Relaxed structures from a DFT study of an adlayer of TaCp on Al-terminated Al3Ta(110)

They can include metastable forms and reference structures, such as a clean host or a free molecule. Learned potentials proposed many of the starting structures, and made any amorphous part.

A slab (Al88C25H25Ta29), relaxed in rev-vdW-DF2 with the first 64 atoms held:
167
Lattice="13.8361 0 0 -3.2695 13.4442 0 0 0 27.5" pbc="T T F"
Al 2.39 0.84 6
Al 9.308 0.84 6
Al 0.252 2.521 6
Al 7.17 2.521 6
Al 5.032 4.201 6
Al 11.95 4.201 6
Al 2.893 5.882 6
Al 9.811 5.882 6
Al 0.755 7.562 6
Al 7.673 7.562 6
Al -1.383 9.243 6
Al 5.535 9.243 6
Al 3.397 10.923 6
Al 10.315 10.923 6
Al 1.259 12.604 6
Al 8.177 12.604 6
Al 0 0 7.36
Ta 6.918 0 7.36
Al 4.78 1.681 7.36
Ta 11.698 1.681 7.36
Ta 2.642 3.361 7.36
Al 9.56 3.361 7.36
Al 0.503 5.042 7.36
Ta 7.421 5.042 7.36
Ta -1.635 6.722 7.36
Al 5.283 6.722 7.36
Ta 3.145 8.403 7.36
Al 10.063 8.403 7.36
Al 1.007 10.083 7.36
Ta 7.925 10.083 7.36
Ta -1.131 11.764 7.36
Al 5.787 11.764 7.36
Al 2.39 0.84 8.72
Al 9.308 0.84 8.72
Al 0.252 2.521 8.72
Al 7.17 2.521 8.72
Al 5.032 4.201 8.72
Al 11.95 4.201 8.72
Al 2.893 5.882 8.72
Al 9.811 5.882 8.72
Al 0.755 7.562 8.72
Al 7.673 7.562 8.72
Al -1.383 9.243 8.72
Al 5.535 9.243 8.72
Al 3.397 10.923 8.72
Al 10.315 10.923 8.72
Al 1.259 12.604 8.72
Al 8.177 12.604 8.72
Ta 0 0 10.079
Al 6.918 0 10.079
Ta 4.78 1.681 10.079
Al 11.698 1.681 10.079
Al 2.642 3.361 10.079
Ta 9.56 3.361 10.079
Ta 0.503 5.042 10.079
Al 7.421 5.042 10.079
Al -1.635 6.722 10.079
Ta 5.283 6.722 10.079
Al 3.145 8.403 10.079
Ta 10.063 8.403 10.079
Ta 1.007 10.083 10.079
Al 7.925 10.083 10.079
Al -1.131 11.764 10.079
Ta 5.787 11.764 10.079
Al 9.316 0.84 11.434
Al 7.191 2.528 11.424
Al 11.951 4.195 11.432
Al 2.886 5.875 11.393
Al 9.808 5.862 11.422
Al 0.746 7.558 11.389
Al -1.381 9.259 11.427
Al 5.541 9.251 11.406
Al 3.401 10.932 11.38
Al 1.245 12.597 11.425
Al 2.37 0.837 11.477
Al 0.262 2.531 11.485
Al 5.037 4.217 11.469
Al 7.658 7.555 11.477
Al 10.313 10.946 11.477
Al 8.169 12.593 11.481
Al 4.782 1.683 12.732
Ta 11.724 1.663 12.693
Al 10.063 8.409 12.735
Ta 6.922 0.005 12.779
Ta 2.639 3.37 12.762
Ta 7.414 5.048 12.773
Ta 12.196 6.718 12.78
Ta 3.132 8.412 12.781
Ta 7.919 10.087 12.761
Ta -1.159 11.787 12.779
Al 0.48 5.027 13.01
Al 5.295 6.709 12.985
Al 0.958 10.11 13.011
Al 5.794 11.787 13.016
Al -3.258 13.44 12.998
Al 9.568 3.36 13.113
Al 2.904 5.943 14.031
Al 0.72 7.614 13.997
Al 3.326 10.947 13.976
Al 7.093 2.57 14.111
Al 9.74 5.96 14.1
Al 5.465 9.204 14.057
Al -1.466 9.298 14.106
Al 1.187 12.666 14.097
Al 9.192 0.84 14.165
Al 11.932 4.319 14.159
Al 2.391 0.861 14.31
Al 0.157 2.497 14.312
Al 5.072 4.204 14.255
Al 7.655 7.533 14.277
Al 10.289 10.918 14.303
Al 8.177 12.715 14.293
Ta 4.784 1.688 15.44
Ta 11.308 1.994 15.379
Ta 10.019 8.41 15.443
Ta 2.603 3.578 15.512
Ta 7.665 10.093 15.517
H 3.851 13.226 16.198
H 0.398 5.568 16.321
H -1.154 7.031 16.273
H 4.657 10.825 16.274
H 2.881 6.668 16.431
C 6.364 0.355 16.726
C 1.274 5.132 16.798
H 10.472 5.581 16.778
C 2.597 5.675 16.777
C 11.789 7.391 16.769
C 5.607 10.621 16.762
H 1.402 12.332 16.928
H 6.5 12.647 16.866
C 10.61 6.635 17.003
H 7.382 2.323 17.096
C 6.576 11.595 17.106
C 1.786 13.341 17.06
C 6.491 1.704 17.162
H 5.497 8.417 17.18
C 6.045 9.353 17.244
C 11.581 8.711 17.263
H -1.523 9.514 17.277
H -0.304 1.719 17.449
C 12.465 1.917 17.45
C 10.402 2.938 17.436
C 11.804 3.186 17.43
H 9.618 3.693 17.427
C 11.471 0.902 17.49
C 10.189 1.532 17.488
H 12.274 4.165 17.453
C 3.443 4.782 17.499
H 9.224 1.045 17.593
C 1.303 3.936 17.563
C 9.666 7.482 17.642
H 8.414 13.288 17.557
C 4.373 0.967 17.709
H 4.505 4.935 17.669
C 5.262 2.079 17.773
C 10.265 8.768 17.81
C 7.623 10.939 17.812
H 0.451 3.344 17.856
C 7.288 9.557 17.897
C 2.64 3.718 17.987
H 8.676 7.166 17.955
H 3.364 0.912 18.106
H 5.081 3.027 18.261
H 9.844 9.625 18.32
H 8.502 11.403 18.25
H 7.829 8.81 18.459
H 2.963 2.91 18.633

A slab (Al88C30H30Ta30, net moment 0.1 μB), relaxed in rev-vdW-DF2 with the first 64 atoms held:
178
Lattice="13.8361 0 0 -3.2695 13.4442 0 0 0 27.5" pbc="T T F"
Al 2.39 0.84 6
Al 9.308 0.84 6
Al 0.252 2.521 6
Al 7.17 2.521 6
Al 5.032 4.201 6
Al 11.95 4.201 6
Al 2.893 5.882 6
Al 9.811 5.882 6
Al 0.755 7.562 6
Al 7.673 7.562 6
Al -1.383 9.243 6
Al 5.535 9.243 6
Al 3.397 10.923 6
Al 10.315 10.923 6
Al 1.259 12.604 6
Al 8.177 12.604 6
Al 0 0 7.36
Ta 6.918 0 7.36
Al 4.78 1.681 7.36
Ta 11.698 1.681 7.36
Ta 2.642 3.361 7.36
Al 9.56 3.361 7.36
Al 0.503 5.042 7.36
Ta 7.421 5.042 7.36
Ta -1.635 6.722 7.36
Al 5.283 6.722 7.36
Ta 3.145 8.403 7.36
Al 10.063 8.403 7.36
Al 1.007 10.083 7.36
Ta 7.925 10.083 7.36
Ta -1.131 11.764 7.36
Al 5.787 11.764 7.36
Al 2.39 0.84 8.72
Al 9.308 0.84 8.72
Al 0.252 2.521 8.72
Al 7.17 2.521 8.72
Al 5.032 4.201 8.72
Al 11.95 4.201 8.72
Al 2.893 5.882 8.72
Al 9.811 5.882 8.72
Al 0.755 7.562 8.72
Al 7.673 7.562 8.72
Al -1.383 9.243 8.72
Al 5.535 9.243 8.72
Al 3.397 10.923 8.72
Al 10.315 10.923 8.72
Al 1.259 12.604 8.72
Al 8.177 12.604 8.72
Ta 0 0 10.079
Al 6.918 0 10.079
Ta 4.78 1.681 10.079
Al 11.698 1.681 10.079
Al 2.642 3.361 10.079
Ta 9.56 3.361 10.079
Ta 0.503 5.042 10.079
Al 7.421 5.042 10.079
Al -1.635 6.722 10.079
Ta 5.283 6.722 10.079
Al 3.145 8.403 10.079
Ta 10.063 8.403 10.079
Ta 1.007 10.083 10.079
Al 7.925 10.083 10.079
Al -1.131 11.764 10.079
Ta 5.787 11.764 10.079
Al 9.317 0.835 11.424
Al 7.189 2.525 11.389
Al 2.889 5.877 11.414
Al 9.809 5.872 11.403
Al 0.737 7.548 11.415
Al 7.677 7.568 11.423
Al 5.535 9.248 11.429
Al 3.411 10.935 11.416
Al 2.356 0.824 11.477
Al 0.253 2.527 11.455
Al 5.04 4.215 11.467
Al 11.943 4.192 11.451
Al -1.408 9.244 11.48
Al 10.325 10.93 11.46
Al 1.254 12.6 11.496
Al 8.167 12.596 11.478
Al 4.751 1.64 12.747
Ta 11.722 1.646 12.711
Ta 2.641 3.352 12.74
Al 0.973 10.075 12.74
Ta 7.938 10.09 12.7
Ta 6.929 0.035 12.755
Ta 7.422 5.086 12.784
Ta 12.17 6.708 12.791
Ta 3.114 8.421 12.756
Ta -1.134 11.767 12.787
Al 10.074 8.407 12.928
Al 0.475 5.028 13.04
Al 5.259 6.734 12.957
Al 10.544 13.394 13
Al 9.565 3.35 13.089
Al 5.762 11.738 13.076
Al 7.037 2.61 14.008
Al 9.773 5.917 14.049
Al 9.154 0.835 14.129
Al 2.88 5.981 14.083
Al 0.683 7.632 14.081
Al 7.615 7.588 14.109
Al 3.253 11.01 14.083
Al 0.122 2.493 14.204
Al 5.019 4.288 14.243
Al 11.913 4.294 14.214
Al 5.343 9.223 14.159
Al 10.2 10.812 14.239
Al 2.427 0.909 14.292
Al -1.422 9.193 14.324
Al 8.09 12.67 14.329
Al 1.203 12.662 14.399
Ta 4.779 1.882 15.441
Ta 11.231 1.896 15.418
Ta 7.523 9.972 15.408
Ta 2.501 3.628 15.481
Ta 0.977 10.076 15.456
Ta -1.356 11.715 15.558
H 3.28 8.193 16.139
H 0.354 5.631 16.186
H 3.816 13.432 16.161
H 7.732 2.625 16.33
H 0.541 0.896 16.391
H 9.588 12.157 16.603
C 6.516 0.761 16.672
C 6.818 2.157 16.688
C 1.053 5.012 16.748
C 2.563 8.776 16.709
H 7.488 7.221 16.923
C -2.436 13.414 16.878
H -0.145 3.162 16.983
H 0.826 7.368 17.006
H 3.651 10.711 17.043
C 10.596 12.252 16.99
H 2.863 6.314 17.12
C 7.438 8.292 17.103
C 1.253 8.356 17.094
C 2.744 10.119 17.141
H 8.845 0.899 17.242
H 9.277 3.602 17.167
C 0.78 3.683 17.165
C 2.372 5.352 17.186
H 5.226 8.683 17.178
C 6.24 9.066 17.241
C 9.797 1.408 17.303
C 10.019 2.819 17.307
C 5.307 0.57 17.385
C 5.799 2.821 17.426
H 9.587 8.834 17.417
C 8.544 9.14 17.42
C 11.049 0.774 17.537
H 1.54 13.065 17.518
C -1.2 13.159 17.528
H 2.889 0.414 17.596
C 11.393 3.053 17.573
H 5.78 3.886 17.635
H 7.929 13.15 17.643
C 12.034 1.787 17.71
H 11.854 4.03 17.69
C 6.617 10.38 17.651
C -2.5 11.27 17.705
C 1.924 3.185 17.837
C 2.905 4.215 17.846
C 0.626 9.441 17.758
C 8.029 10.417 17.783
C 1.548 10.525 17.79
C 4.865 1.84 17.86
H 5.941 11.206 17.864
H 13.062 1.603 18
H 11 10.272 17.969
C -1.248 11.842 18.049
H -0.359 9.4 18.209
H 8.611 11.252 18.153
H 1.995 2.209 18.304
H 3.868 4.185 18.341
H 1.412 11.466 18.305
H 4.019 2.008 18.513
H -0.508 11.39 18.693

A slab (Al88C30H30Ta30, net moment 0.3 μB), relaxed in rev-vdW-DF2 with the first 64 atoms held:
178
Lattice="13.8361 0 0 -3.2695 13.4442 0 0 0 27.5" pbc="T T F"
Al 2.39 0.84 6
Al 9.308 0.84 6
Al 0.252 2.521 6
Al 7.17 2.521 6
Al 5.032 4.201 6
Al 11.95 4.201 6
Al 2.893 5.882 6
Al 9.811 5.882 6
Al 0.755 7.562 6
Al 7.673 7.562 6
Al -1.383 9.243 6
Al 5.535 9.243 6
Al 3.397 10.923 6
Al 10.315 10.923 6
Al 1.259 12.604 6
Al 8.177 12.604 6
Al 0 0 7.36
Ta 6.918 0 7.36
Al 4.78 1.681 7.36
Ta 11.698 1.681 7.36
Ta 2.642 3.361 7.36
Al 9.56 3.361 7.36
Al 0.503 5.042 7.36
Ta 7.421 5.042 7.36
Ta -1.635 6.722 7.36
Al 5.283 6.722 7.36
Ta 3.145 8.403 7.36
Al 10.063 8.403 7.36
Al 1.007 10.083 7.36
Ta 7.925 10.083 7.36
Ta -1.131 11.764 7.36
Al 5.787 11.764 7.36
Al 2.39 0.84 8.72
Al 9.308 0.84 8.72
Al 0.252 2.521 8.72
Al 7.17 2.521 8.72
Al 5.032 4.201 8.72
Al 11.95 4.201 8.72
Al 2.893 5.882 8.72
Al 9.811 5.882 8.72
Al 0.755 7.562 8.72
Al 7.673 7.562 8.72
Al -1.383 9.243 8.72
Al 5.535 9.243 8.72
Al 3.397 10.923 8.72
Al 10.315 10.923 8.72
Al 1.259 12.604 8.72
Al 8.177 12.604 8.72
Ta 0 0 10.079
Al 6.918 0 10.079
Ta 4.78 1.681 10.079
Al 11.698 1.681 10.079
Al 2.642 3.361 10.079
Ta 9.56 3.361 10.079
Ta 0.503 5.042 10.079
Al 7.421 5.042 10.079
Al -1.635 6.722 10.079
Ta 5.283 6.722 10.079
Al 3.145 8.403 10.079
Ta 10.063 8.403 10.079
Ta 1.007 10.083 10.079
Al 7.925 10.083 10.079
Al -1.131 11.764 10.079
Ta 5.787 11.764 10.079
Al 9.316 0.838 11.437
Al 7.186 2.519 11.396
Al 11.954 4.193 11.434
Al 2.891 5.875 11.388
Al 9.817 5.866 11.394
Al 0.745 7.546 11.418
Al 5.54 9.246 11.385
Al 3.411 10.937 11.423
Al 2.357 0.826 11.495
Al 0.259 2.532 11.483
Al 5.035 4.207 11.462
Al 7.669 7.558 11.46
Al -1.393 9.254 11.486
Al 10.319 10.957 11.495
Al 1.245 12.61 11.486
Al 8.167 12.594 11.486
Ta 11.726 1.658 12.708
Ta 2.639 3.375 12.749
Al 0.983 10.104 12.705
Ta 7.908 10.081 12.748
Ta 6.937 0.029 12.777
Al 4.745 1.635 12.766
Ta 7.411 5.05 12.76
Ta 12.177 6.696 12.772
Ta 3.139 8.405 12.761
Al 10.097 8.448 12.768
Ta -1.147 11.773 12.82
Al 5.293 6.715 12.94
Al 0.491 5.055 13.028
Al 5.772 11.776 13.04
Al -3.252 13.427 13.048
Al 9.568 3.359 13.11
Al 7.062 2.583 14.022
Al 2.914 5.99 14.022
Al 9.725 5.976 14.018
Al 5.43 9.201 14.017
Al 0.68 7.674 14.087
Al 3.269 10.965 14.099
Al 9.206 0.832 14.158
Al 5.048 4.259 14.221
Al 11.94 4.309 14.154
Al 7.618 7.537 14.215
Al 2.418 0.904 14.34
Al 0.157 2.495 14.295
Al -1.454 9.315 14.32
Al 10.253 10.88 14.344
Al 1.169 12.647 14.324
Al 8.178 12.707 14.307
Ta 0.995 10.08 15.326
Ta 11.31 1.999 15.412
Ta 4.806 1.865 15.485
Ta 2.576 3.689 15.491
Ta 9.871 8.334 15.49
Ta 7.579 10.085 15.49
H 0.74 6.148 16.104
H 4.836 11.412 16.115
H 10.022 5.194 16.231
H 7.839 2.58 16.287
H -1.543 6.637 16.406
H 3.828 13.429 16.384
C 10.109 6.204 16.641
C 6.896 2.196 16.681
C 1.359 5.445 16.658
H 4.915 8.758 16.703
C 5.618 10.895 16.669
C 6.548 0.818 16.814
H 3.334 6.508 16.838
C 11.33 6.922 16.822
C 5.679 9.496 16.942
C 2.725 5.625 17.024
H -0.083 3.825 17.055
H -1.435 10.302 17.119
H 0.207 12.37 17.136
C 0.914 4.207 17.181
C -0.358 10.223 17.22
C 0.529 11.339 17.229
H 6.934 12.57 17.249
C 9.072 6.917 17.306
C 6.74 11.515 17.269
C 5.905 2.968 17.352
H 5.919 4.051 17.434
H 8.036 6.596 17.357
C 0.425 9.034 17.411
C 1.864 10.842 17.425
H 9.278 0.813 17.549
C 11.54 0.921 17.538
C 10.191 1.397 17.492
C 12.405 2.048 17.547
C 10.24 2.817 17.457
C 11.599 3.228 17.506
H 9.38 3.481 17.462
H 0.058 8.016 17.499
C 1.783 9.429 17.533
H 2.775 11.426 17.521
C 5.352 0.744 17.573
H -0.351 1.982 17.634
H 11.928 4.26 17.582
C 11.043 8.071 17.604
H 8.618 13.34 17.613
H 2.627 8.756 17.666
C 6.859 9.264 17.701
C 3.115 4.482 17.771
C 4.95 2.069 17.901
C 1.998 3.601 17.871
C 9.651 8.071 17.9
C 7.514 10.512 17.907
H 1.604 13.293 17.938
H -2.078 8.777 18.002
H 7.145 8.306 18.116
H 4.075 4.364 18.255
H 1.967 2.651 18.398
H 4.11 2.311 18.538
H 8.427 10.687 18.47
H 9.164 8.778 18.557

A slab (Al88C30H30Ta30, net moment 0.3 μB), relaxed in rev-vdW-DF2 with the first 64 atoms held:
178
Lattice="13.8361 0 0 -3.2695 13.4442 0 0 0 27.5" pbc="T T F"
Al 2.39 0.84 6
Al 9.308 0.84 6
Al 0.252 2.521 6
Al 7.17 2.521 6
Al 5.032 4.201 6
Al 11.95 4.201 6
Al 2.893 5.882 6
Al 9.811 5.882 6
Al 0.755 7.562 6
Al 7.673 7.562 6
Al -1.383 9.243 6
Al 5.535 9.243 6
Al 3.397 10.923 6
Al 10.315 10.923 6
Al 1.259 12.604 6
Al 8.177 12.604 6
Al 0 0 7.36
Ta 6.918 0 7.36
Al 4.78 1.681 7.36
Ta 11.698 1.681 7.36
Ta 2.642 3.361 7.36
Al 9.56 3.361 7.36
Al 0.503 5.042 7.36
Ta 7.421 5.042 7.36
Ta -1.635 6.722 7.36
Al 5.283 6.722 7.36
Ta 3.145 8.403 7.36
Al 10.063 8.403 7.36
Al 1.007 10.083 7.36
Ta 7.925 10.083 7.36
Ta -1.131 11.764 7.36
Al 5.787 11.764 7.36
Al 2.39 0.84 8.72
Al 9.308 0.84 8.72
Al 0.252 2.521 8.72
Al 7.17 2.521 8.72
Al 5.032 4.201 8.72
Al 11.95 4.201 8.72
Al 2.893 5.882 8.72
Al 9.811 5.882 8.72
Al 0.755 7.562 8.72
Al 7.673 7.562 8.72
Al -1.383 9.243 8.72
Al 5.535 9.243 8.72
Al 3.397 10.923 8.72
Al 10.315 10.923 8.72
Al 1.259 12.604 8.72
Al 8.177 12.604 8.72
Ta 0 0 10.079
Al 6.918 0 10.079
Ta 4.78 1.681 10.079
Al 11.698 1.681 10.079
Al 2.642 3.361 10.079
Ta 9.56 3.361 10.079
Ta 0.503 5.042 10.079
Al 7.421 5.042 10.079
Al -1.635 6.722 10.079
Ta 5.283 6.722 10.079
Al 3.145 8.403 10.079
Ta 10.063 8.403 10.079
Ta 1.007 10.083 10.079
Al 7.925 10.083 10.079
Al -1.131 11.764 10.079
Ta 5.787 11.764 10.079
Al 9.317 0.837 11.436
Al 7.186 2.519 11.395
Al 11.954 4.194 11.435
Al 2.891 5.876 11.386
Al 9.817 5.866 11.395
Al 0.745 7.546 11.42
Al 5.54 9.246 11.386
Al 3.41 10.937 11.421
Al 2.357 0.827 11.495
Al 0.259 2.532 11.485
Al 5.035 4.207 11.461
Al 7.669 7.558 11.461
Al -1.393 9.255 11.486
Al 10.32 10.958 11.495
Al 1.245 12.611 11.486
Al 8.167 12.594 11.485
Ta 11.727 1.658 12.707
Ta 2.64 3.376 12.749
Al 0.982 10.103 12.705
Ta 7.909 10.081 12.749
Ta 6.937 0.029 12.775
Al 4.744 1.637 12.767
Ta 7.412 5.05 12.76
Ta 12.177 6.697 12.774
Ta 3.139 8.407 12.76
Al 10.097 8.448 12.767
Ta -1.146 11.775 12.82
Al 5.293 6.715 12.94
Al 0.49 5.055 13.033
Al 5.771 11.774 13.035
Al -3.251 13.429 13.048
Al 9.567 3.356 13.11
Al 7.06 2.583 14.021
Al 2.912 5.993 14.018
Al 9.725 5.975 14.02
Al 5.43 9.2 14.017
Al 0.682 7.677 14.093
Al 3.268 10.967 14.095
Al 9.204 0.828 14.156
Al 5.046 4.261 14.218
Al 11.938 4.307 14.156
Al 7.619 7.535 14.216
Al 2.417 0.908 14.341
Al 0.155 2.496 14.301
Al -1.453 9.316 14.321
Al 10.254 10.881 14.342
Al 1.17 12.653 14.322
Al 8.178 12.704 14.303
Ta 0.996 10.089 15.326
Ta 11.306 1.991 15.41
Ta 4.803 1.875 15.488
Ta 2.568 3.696 15.49
Ta 9.876 8.334 15.488
Ta 7.58 10.078 15.49
H 0.678 6.102 16.108
H 4.811 11.369 16.109
H 7.867 2.516 16.26
H 9.996 5.202 16.251
H -1.55 6.62 16.404
H 3.779 13.393 16.399
C 6.913 2.168 16.663
C 1.335 5.433 16.662
C 10.099 6.211 16.656
H 4.944 8.725 16.737
C 5.607 10.874 16.664
C 6.526 0.803 16.821
H 3.279 6.562 16.761
C 11.328 6.918 16.823
C 2.707 5.662 16.977
C 5.693 9.482 16.963
H -1.434 10.316 17.118
H 0.199 12.393 17.121
H -0.043 3.784 17.158
C 0.946 4.195 17.229
C -0.356 10.242 17.22
C 0.525 11.363 17.221
C 6.722 11.526 17.244
H 6.899 12.583 17.193
C 5.952 2.98 17.329
C 9.074 6.943 17.321
H 5.999 4.064 17.393
H 8.034 6.634 17.38
C 0.432 9.058 17.418
C 1.862 10.875 17.421
C 11.532 0.911 17.537
C 10.188 1.399 17.496
C 12.408 2.03 17.538
C 10.249 2.818 17.457
C 11.611 3.217 17.498
H 9.393 3.488 17.463
H 0.072 8.038 17.511
C 1.788 9.462 17.538
H 2.768 11.465 17.515
C 5.334 0.777 17.591
H 9.27 0.824 17.561
H -0.349 1.951 17.619
H 11.95 4.247 17.567
C 11.06 8.076 17.596
H 8.599 13.326 17.615
C 3.158 4.546 17.733
H 2.636 8.794 17.676
C 6.88 9.286 17.72
C 4.976 2.119 17.901
C 2.07 3.638 17.892
C 9.67 8.095 17.901
C 7.516 10.549 17.898
H -2.051 8.776 17.984
H 1.562 13.346 17.973
H 4.14 4.463 18.18
H 7.181 8.342 18.155
H 2.081 2.699 18.439
H 4.156 2.399 18.548
H 8.431 10.746 18.452
H 9.196 8.818 18.551

A slab (Al88C30H30Ta30), relaxed in rev-vdW-DF2 with the first 64 atoms held:
178
Lattice="13.8361 0 0 -3.2695 13.4442 0 0 0 27.5" pbc="T T F"
Al 2.39 0.84 6
Al 9.308 0.84 6
Al 0.252 2.521 6
Al 7.17 2.521 6
Al 5.032 4.201 6
Al 11.95 4.201 6
Al 2.893 5.882 6
Al 9.811 5.882 6
Al 0.755 7.562 6
Al 7.673 7.562 6
Al -1.383 9.243 6
Al 5.535 9.243 6
Al 3.397 10.923 6
Al 10.315 10.923 6
Al 1.259 12.604 6
Al 8.177 12.604 6
Al 0 0 7.36
Ta 6.918 0 7.36
Al 4.78 1.681 7.36
Ta 11.698 1.681 7.36
Ta 2.642 3.361 7.36
Al 9.56 3.361 7.36
Al 0.503 5.042 7.36
Ta 7.421 5.042 7.36
Ta -1.635 6.722 7.36
Al 5.283 6.722 7.36
Ta 3.145 8.403 7.36
Al 10.063 8.403 7.36
Al 1.007 10.083 7.36
Ta 7.925 10.083 7.36
Ta -1.131 11.764 7.36
Al 5.787 11.764 7.36
Al 2.39 0.84 8.72
Al 9.308 0.84 8.72
Al 0.252 2.521 8.72
Al 7.17 2.521 8.72
Al 5.032 4.201 8.72
Al 11.95 4.201 8.72
Al 2.893 5.882 8.72
Al 9.811 5.882 8.72
Al 0.755 7.562 8.72
Al 7.673 7.562 8.72
Al -1.383 9.243 8.72
Al 5.535 9.243 8.72
Al 3.397 10.923 8.72
Al 10.315 10.923 8.72
Al 1.259 12.604 8.72
Al 8.177 12.604 8.72
Ta 0 0 10.079
Al 6.918 0 10.079
Ta 4.78 1.681 10.079
Al 11.698 1.681 10.079
Al 2.642 3.361 10.079
Ta 9.56 3.361 10.079
Ta 0.503 5.042 10.079
Al 7.421 5.042 10.079
Al -1.635 6.722 10.079
Ta 5.283 6.722 10.079
Al 3.145 8.403 10.079
Ta 10.063 8.403 10.079
Ta 1.007 10.083 10.079
Al 7.925 10.083 10.079
Al -1.131 11.764 10.079
Ta 5.787 11.764 10.079
Al 9.316 0.838 11.436
Al 7.186 2.519 11.395
Al 11.955 4.194 11.429
Al 2.889 5.876 11.38
Al 9.817 5.87 11.393
Al 0.744 7.549 11.416
Al 5.538 9.245 11.387
Al 3.41 10.937 11.425
Al 2.363 0.827 11.501
Al 0.265 2.533 11.479
Al 5.035 4.206 11.462
Al 7.668 7.559 11.459
Al -1.394 9.257 11.486
Al 10.321 10.958 11.496
Al 1.248 12.61 11.492
Al 8.167 12.592 11.48
Ta 11.736 1.656 12.693
Al 0.981 10.102 12.711
Ta 7.908 10.084 12.747
Ta 6.94 0.031 12.779
Al 4.759 1.641 12.766
Ta 2.641 3.379 12.773
Ta 7.416 5.054 12.752
Ta 12.173 6.698 12.772
Ta 3.133 8.398 12.763
Al 10.095 8.45 12.768
Ta -1.144 11.777 12.828
Al 0.484 5.062 13.003
Al 5.289 6.709 12.957
Al 5.769 11.78 13.049
Al 9.582 3.366 13.091
Al -3.245 13.429 13.051
Al 7.101 2.592 14.019
Al 2.901 5.955 14.002
Al 9.722 5.977 14.019
Al 5.427 9.198 14.018
Al 11.941 4.309 14.144
Al 0.668 7.659 14.085
Al 3.272 10.951 14.102
Al 9.228 0.852 14.158
Al 5.079 4.243 14.224
Al 7.616 7.543 14.21
Al 0.197 2.514 14.274
Al -1.455 9.312 14.323
Al 10.253 10.881 14.347
Al 1.187 12.631 14.342
Al 8.173 12.702 14.287
Al 2.44 0.893 14.373
Ta 1.005 10.045 15.336
Ta 11.381 1.986 15.381
Ta 4.882 1.826 15.485
Ta 2.641 3.626 15.523
Ta 9.859 8.34 15.489
Ta 7.572 10.104 15.487
H 4.813 11.435 16.102
H 9.975 5.203 16.25
H 2.239 6.787 16.173
H 7.533 0.347 16.28
H 0.111 5.157 16.392
H -1.577 6.632 16.408
H 7.655 3.048 16.55
C 2.243 5.792 16.623
C 10.073 6.213 16.656
H 4.915 8.786 16.73
C 5.603 10.928 16.657
C 6.793 0.979 16.763
C 1.092 4.974 16.826
C 11.3 6.921 16.831
C 6.831 2.401 16.853
C 5.674 9.534 16.953
H -1.388 10.295 17.173
C 6.722 11.568 17.241
H 6.902 12.627 17.198
H -0.076 1.734 17.26
C 3.334 5.205 17.327
C 9.043 6.945 17.314
C -0.315 10.157 17.263
C 0.627 11.226 17.311
H 0.35 12.275 17.297
C 5.614 0.529 17.401
C 11.735 0.841 17.437
C 12.691 1.892 17.353
C 11.992 3.139 17.436
H 4.339 5.617 17.374
H 8.003 6.636 17.367
H -0.011 7.921 17.425
C 0.405 8.923 17.385
C 10.607 2.845 17.548
H 12.426 4.132 17.475
C 1.783 9.24 17.499
C 1.938 10.65 17.453
H 8.724 13.232 17.459
C 10.437 1.435 17.56
C 5.662 2.822 17.553
C 11.027 8.079 17.603
H 2.594 8.521 17.595
H 2.885 11.167 17.568
H 2.072 12.947 17.56
H 9.486 0.933 17.713
H 9.808 3.574 17.658
C 1.467 3.899 17.679
C 6.858 9.325 17.713
H 5.444 3.846 17.828
C 4.91 1.659 17.894
C 9.635 8.097 17.899
C 7.506 10.581 17.895
C 2.85 4.046 17.98
H -2.088 8.779 17.997
H 0.813 3.154 18.111
H 7.15 8.377 18.145
H 3.989 1.606 18.463
H 9.158 8.819 18.548
H 8.42 10.768 18.452
H 3.407 3.43 18.673
